Relaxed structures: I4/mcm CuAl2(101) on Pnma Sr2Sn(001)

6 cells of CuAl2(101) on 3 of Sr2Sn(001), with [1-1-1] along [1-10]; the film is strained by +2.2% and −4.5% in the plane and +1.4% along its normal. The learned potential PET-MAD placed the film on the substrate, for up to three pairs of terminations. DFT then relaxed up to 6 Å on each side of the interface, with the rest of the substrate held and the rest of the film rigid, and the same atoms of each slab alone.

The interface (84 Al, 42 Cu, 30 Sn and 60 Sr atoms), relaxed in r2SCAN+rVV10:
216
Lattice="5.3505 8.3881 0 -10.7009 8.3881 0 0 0 50.4" pbc="T T F"
Sr -1.338 3.938 6.726
Sr -6.688 12.326 6.726
Sr -1.338 12.326 6.726
Sr -4.02 7.216 7.439
Sr 1.33 7.216 7.439
Sr -4.02 15.604 7.439
Sn 1.337 2.15 7.467
Sn -4.013 10.538 7.467
Sn 1.337 10.538 7.467
Sr -1.341 1.193 9.139
Sr -6.691 9.581 9.139
Sr -1.341 9.581 9.139
Sn -6.693 6.256 9.357
Sn -1.343 6.256 9.357
Sn -6.693 14.644 9.357
Sr -4.014 4.05 10.212
Sr 1.336 4.05 10.212
Sr -4.014 12.438 10.212
Sr -9.363 8.209 11.578
Sr -4.013 8.209 11.578
Sr 1.338 8.209 11.578
Sn -1.338 2.107 12.325
Sn -6.688 10.495 12.325
Sn -1.338 10.495 12.325
Sr -6.688 5.503 12.659
Sr -1.338 5.503 12.659
Sr -6.688 13.891 12.659
Sr 1.338 2.885 14.145
Sr -4.013 11.273 14.145
Sr 1.338 11.273 14.145
Sn -4.013 6.281 14.48
Sn 1.338 6.281 14.48
Sn -4.013 14.669 14.48
Sr -6.688 8.567 15.227
Sr -1.338 8.567 15.227
Sr 4.013 8.567 15.227
Sr -1.338 4.373 16.617
Sr -6.688 12.761 16.617
Sr -1.338 12.761 16.617
Sn -9.363 10.475 17.364
Sn -4.013 10.475 17.364
Sn 1.338 10.475 17.364
Sr -4.013 7.079 17.698
Sr 1.338 7.079 17.698
Sr -4.013 15.467 17.698
Sr -1.338 1.309 19.184
Sr -6.688 9.697 19.184
Sr -1.338 9.697 19.184
Sn -6.688 6.301 19.518
Sn -1.338 6.301 19.518
Sn 4.013 6.301 19.518
Sr -4.013 4.015 20.266
Sr 1.338 4.015 20.266
Sr -4.013 12.403 20.266
Sr -9.363 8.209 21.655
Sr -4.013 8.209 21.655
Sr 1.338 8.209 21.655
Sn -1.338 2.107 22.403
Sn -6.688 10.495 22.403
Sn -1.338 10.495 22.403
Sr -6.688 5.503 22.737
Sr -1.338 5.503 22.737
Sr -6.688 13.891 22.737
Sr 1.338 2.885 24.223
Sr -4.013 11.273 24.223
Sr 1.338 11.273 24.223
Sn -4.013 6.281 24.557
Sn 1.338 6.281 24.557
Sn -4.013 14.669 24.557
Sr -6.688 8.567 25.304
Sr -1.338 8.567 25.304
Sr 4.013 8.567 25.304
Sr -1.295 4.276 26.593
Sr -6.737 12.552 26.648
Sr -1.326 12.673 26.599
Sn 1.438 10.346 27.301
Sn -4.064 10.413 27.347
Sn -9.44 10.275 27.356
Sr 1.439 7.142 27.825
Sr -4.071 7.225 27.936
Sr -4.072 15.393 27.888
Sn -1.257 6.306 29.42
Sr -1.228 9.673 29.384
Sn -6.747 5.906 29.621
Sr -6.851 9.459 29.587
Sn -6.784 14.206 29.629
Sr 4.086 9.373 29.75
Sr -3.825 4.027 29.797
Sr 1.085 4.025 29.947
Sr -4.12 12.267 30.058
Cu 0.446 7.138 31.721
Al -5.204 6.804 31.769
Al -9.519 8.305 31.818
Al 1.517 9.517 31.869
Al -6.977 12.465 31.902
Cu -0.999 12.861 31.941
Cu -5.432 14.556 31.928
Al -1.407 5.341 31.956
Cu -3.775 8.823 32.018
Al 2.897 7.061 32.113
Al -2.434 10.844 32.086
Cu -2.106 2.968 32.154
Cu -8.263 10.359 32.164
Al -2.953 14.374 32.432
Al -1.313 8.598 32.634
Al -5.751 10.204 32.69
Al 0.221 2.994 32.808
Al -4.021 4.479 32.861
Al 1.238 5.389 33.514
Al 3.837 9.319 33.564
Al -4.892 12.636 33.637
Al -3.186 6.884 33.714
Al -7.606 8.283 33.662
Al -0.472 10.977 33.76
Cu -0.772 6.689 34.004
Cu -5.196 8.193 33.994
Cu -2.489 12.413 33.994
Cu -7.011 13.87 33.95
Cu -9.668 9.531 34.094
Cu 1.919 10.821 34.115
Al -6.067 5.796 34.23
Al -5.118 15.529 34.249
Al 1.051 8.416 34.318
Al -3.354 9.916 34.394
Al -7.814 11.388 34.359
Al -1.621 4.227 34.459
Al 0.435 3.032 35.638
Al -4.127 4.45 35.618
Al 3.073 7.249 35.601
Al -1.388 8.609 35.614
Al -5.829 10.066 35.618
Al -3.167 14.273 35.578
Cu -0.431 0.579 35.897
Cu 2.27 4.826 35.883
Cu -2.186 6.179 35.937
Cu -6.633 7.611 35.902
Cu -3.968 11.828 35.889
Cu 0.477 10.373 35.967
Al 0.276 6.201 36.238
Al -5.983 13.206 36.23
Al -2.412 1.979 36.32
Al -4.186 7.603 36.285
Al -8.656 8.977 36.304
Al -1.531 11.789 36.294
Al -1.555 4.277 37.461
Al -6.013 5.675 37.461
Al 1.121 8.471 37.461
Al -3.338 9.869 37.461
Al -7.797 11.267 37.461
Al -5.122 15.461 37.461
Cu 0.898 4.271 37.823
Cu -3.56 5.669 37.823
Cu -8.019 7.067 37.823
Cu 3.573 8.465 37.823
Cu -0.885 9.863 37.823
Cu -5.344 11.261 37.823
Al 0.094 1.824 38.114
Al 2.769 6.018 38.114
Al -1.689 7.416 38.114
Al -6.148 8.814 38.114
Al 0.986 11.61 38.114
Al -3.473 13.008 38.114
Al -2.402 1.916 39.422
Al 0.273 6.11 39.422
Al -4.186 7.508 39.422
Al -8.644 8.906 39.422
Al -1.51 11.702 39.422
Al -5.969 13.1 39.422
Cu -0.522 3.672 39.683
Cu -4.981 5.071 39.683
Cu 2.153 7.867 39.683
Cu -2.306 9.265 39.683
Cu -6.765 10.663 39.683
Cu -4.089 14.857 39.683
Al 1.93 3.652 40.085
Al -2.528 5.05 40.085
Al -6.987 6.448 40.085
Al 4.606 7.846 40.085
Al 0.147 9.244 40.085
Al -4.312 10.642 40.085
Al 0.128 1.766 41.2
Al 2.804 5.96 41.2
Al -1.655 7.358 41.2
Al -6.114 8.756 41.2
Al 1.02 11.552 41.2
Al -3.439 12.95 41.2
Cu -1.912 3.086 41.586
Cu 0.763 7.28 41.586
Cu -3.696 8.678 41.586
Cu -8.155 10.076 41.586
Cu -1.021 12.872 41.586
Cu -5.479 14.27 41.586
Al -0.079 4.826 41.933
Al -4.538 6.224 41.933
Al -8.996 7.622 41.933
Al 2.596 9.02 41.933
Al -1.862 10.418 41.933
Al -6.321 11.816 41.933
Al 1.888 3.447 43.265
Al -2.571 4.845 43.265
Al -7.029 6.243 43.265
Al 4.563 7.641 43.265
Al 0.104 9.039 43.265
Al -4.354 10.437 43.265
Cu -0.743 6.668 43.522
Cu -5.201 8.066 43.522
Cu -9.66 9.464 43.522
Cu 1.933 10.862 43.522
Cu -2.526 12.26 43.522
Cu -6.985 13.658 43.522
Al -1.068 2.072 43.725
Al 1.607 6.266 43.725
Al -2.852 7.664 43.725
Al -7.311 9.062 43.725
Al -0.177 11.858 43.725
Al -4.635 13.256 43.725

The strained slab of I4/mcm CuAl2(101) alone (84 Al and 42 Cu atoms), relaxed in r2SCAN+rVV10:
126
Lattice="5.3505 8.3881 0 -10.7009 8.3881 0 0 0 25.6" pbc="T T F"
Al -0.924 5.356 6.845
Al -5.383 6.754 6.845
Al -9.841 8.152 6.845
Al 1.751 9.55 6.845
Al -2.707 10.948 6.845
Al -7.166 12.346 6.845
Cu -2.007 3.1 7.084
Cu 0.668 7.294 7.084
Cu -3.79 8.692 7.084
Cu -8.249 10.09 7.084
Cu -1.115 12.886 7.084
Cu -5.574 14.284 7.084
Al 0.415 3.015 7.506
Al -4.044 4.413 7.506
Al 3.09 7.209 7.506
Al -1.368 8.607 7.506
Al -5.827 10.005 7.506
Al -3.152 14.199 7.506
Al -1.432 1.161 8.644
Al 1.244 5.355 8.644
Al -3.215 6.753 8.644
Al -7.674 8.151 8.644
Al -0.54 10.947 8.644
Al -4.999 12.345 8.644
Cu -0.781 6.722 9.044
Cu -5.239 8.12 9.044
Cu -9.698 9.518 9.044
Cu 1.894 10.916 9.044
Cu -2.564 12.314 9.044
Cu -7.023 13.712 9.044
Al -1.626 4.295 9.302
Al -6.084 5.693 9.302
Al 1.05 8.489 9.302
Al -3.409 9.887 9.302
Al -7.868 11.286 9.302
Al -5.192 15.48 9.302
Al 0.36 3.017 10.579
Al -4.098 4.415 10.579
Al 3.035 7.211 10.579
Al -1.423 8.609 10.579
Al -5.882 10.007 10.579
Al -3.207 14.201 10.579
Cu -0.431 0.558 10.917
Cu 2.244 4.752 10.917
Cu -2.215 6.15 10.917
Cu -6.674 7.548 10.917
Cu 0.46 10.344 10.917
Cu -3.999 11.742 10.917
Al -2.432 1.949 11.267
Al 0.244 6.143 11.267
Al -4.215 7.541 11.267
Al -8.674 8.939 11.267
Al -1.54 11.735 11.267
Al -5.999 13.133 11.267
Al -1.572 4.225 12.451
Al -6.03 5.623 12.451
Al 1.104 8.419 12.451
Al -3.355 9.817 12.451
Al -7.814 11.215 12.451
Al -5.139 15.409 12.451
Cu 0.881 4.219 12.813
Cu -3.577 5.617 12.813
Cu -8.036 7.015 12.813
Cu 3.556 8.413 12.813
Cu -0.902 9.811 12.813
Cu -5.361 11.209 12.813
Al 0.077 1.771 13.105
Al 2.752 5.965 13.105
Al -1.706 7.363 13.105
Al -6.165 8.761 13.105
Al 0.969 11.557 13.105
Al -3.49 12.955 13.105
Al 0.256 6.058 14.413
Al -4.203 7.456 14.413
Al -8.661 8.854 14.413
Al 2.931 10.252 14.413
Al -1.527 11.65 14.413
Al -5.986 13.048 14.413
Cu -0.54 3.62 14.673
Cu -4.998 5.018 14.673
Cu 2.136 7.814 14.673
Cu -2.323 9.212 14.673
Cu -6.782 10.61 14.673
Cu -4.106 14.804 14.673
Al 1.913 3.599 15.076
Al -2.545 4.997 15.076
Al -7.004 6.396 15.076
Al 4.589 7.793 15.076
Al 0.13 9.192 15.076
Al -4.329 10.59 15.076
Al 0.111 1.714 16.191
Al 2.786 5.908 16.191
Al -1.672 7.306 16.191
Al -6.131 8.704 16.191
Al 1.003 11.5 16.191
Al -3.456 12.898 16.191
Cu -1.929 3.033 16.577
Cu 0.746 7.227 16.577
Cu -3.713 8.625 16.577
Cu -8.172 10.023 16.577
Cu -1.038 12.819 16.577
Cu -5.496 14.217 16.577
Al -0.096 4.774 16.924
Al -4.555 6.172 16.924
Al -9.014 7.57 16.924
Al 2.579 8.968 16.924
Al -1.88 10.366 16.924
Al -6.338 11.764 16.924
Al 1.871 3.394 18.255
Al -2.588 4.793 18.255
Al -7.046 6.19 18.255
Al 4.546 7.589 18.255
Al 0.087 8.987 18.255
Al -4.371 10.385 18.255
Cu -0.76 6.615 18.512
Cu -5.218 8.013 18.512
Cu -9.677 9.412 18.512
Cu 1.915 10.809 18.512
Cu -2.543 12.207 18.512
Cu -7.002 13.605 18.512
Al -1.085 2.019 18.716
Al 1.59 6.213 18.716
Al -2.869 7.611 18.716
Al -7.328 9.009 18.716
Al -0.194 11.805 18.716
Al -4.652 13.203 18.716
